Relaxed point defects in Sr3Se2As2AlLi (P2/m)

Each is one defect in a periodic cell, named by the atoms that it adds and removes. Nearby atoms may have rearranged, and its site needn't be the most stable one. Unless it was free, the lattice is the bulk crystal's, which may come from another functional.

One Se vacancy (Al8As16Li8Se15Sr24), relaxed in r2SCAN:
71
Lattice="7.5837 -8.594 0.009 7.5837 8.594 0.009 12.6508 0 14.5782" pbc="T T T"
Sr 7.588 -4.3 0.01
Sr 11.376 -2.151 0.015
Sr 3.802 -2.13 0.017
Sr 0.004 0 0.001
Sr 7.582 0 0.012
Sr 3.802 2.13 0.017
Sr 11.376 2.151 0.015
Sr 7.588 4.3 0.01
Se 8.87 -6.451 1.865
Se 12.647 -4.312 1.853
Se 8.849 -2.146 1.861
Se 12.648 0 1.851
Se 8.849 2.146 1.861
Se 12.647 4.312 1.853
Se 8.87 6.451 1.865
Sr 10.118 -4.294 3.706
Sr 6.332 -2.132 3.68
Sr 13.926 -2.15 3.697
Sr 10.121 0 3.702
Sr 17.701 0 3.726
Sr 6.332 2.132 3.68
Sr 13.926 2.15 3.697
Sr 10.118 4.294 3.706
As 11.453 -6.442 5.597
As 11.454 -2.147 5.604
As 11.454 2.147 5.604
As 11.453 6.442 5.597
As 15.071 -4.307 5.696
As 7.494 0 5.687
As 15.08 0 5.699
As 15.071 4.307 5.696
Al 12.664 -4.296 6.416
Li 16.427 -2.155 6.419
Li 8.845 -2.145 6.41
Al 12.667 0 6.416
Al 20.252 0 6.411
Li 8.845 2.145 6.41
Li 16.427 2.155 6.419
Al 12.664 4.296 6.416
Al 15.153 -4.299 8.181
Li 11.387 -2.149 8.179
Li 18.974 -2.146 8.185
Al 7.571 0 8.17
Al 15.154 0 8.185
Li 11.387 2.149 8.179
Li 18.974 2.146 8.185
Al 15.153 4.299 8.181
As 12.744 -4.298 8.898
As 12.743 0 8.898
As 20.329 0 8.899
As 12.744 4.298 8.898
As 16.364 -6.443 8.993
As 16.366 -2.147 8.991
As 16.366 2.147 8.991
As 16.364 6.443 8.993
Sr 17.695 -4.295 10.897
Sr 21.479 -2.15 10.913
Sr 13.896 -2.148 10.903
Sr 10.11 0 10.886
Sr 17.7 0 10.894
Sr 13.896 2.148 10.903
Sr 21.479 2.15 10.913
Sr 17.695 4.295 10.897
Se 18.961 -6.446 12.738
Se 18.963 -2.147 12.743
Se 18.963 2.147 12.743
Se 18.961 6.446 12.738
Se 15.18 -4.284 12.758
Se 15.177 0 12.751
Se 22.748 0 12.763
Se 15.18 4.284 12.758
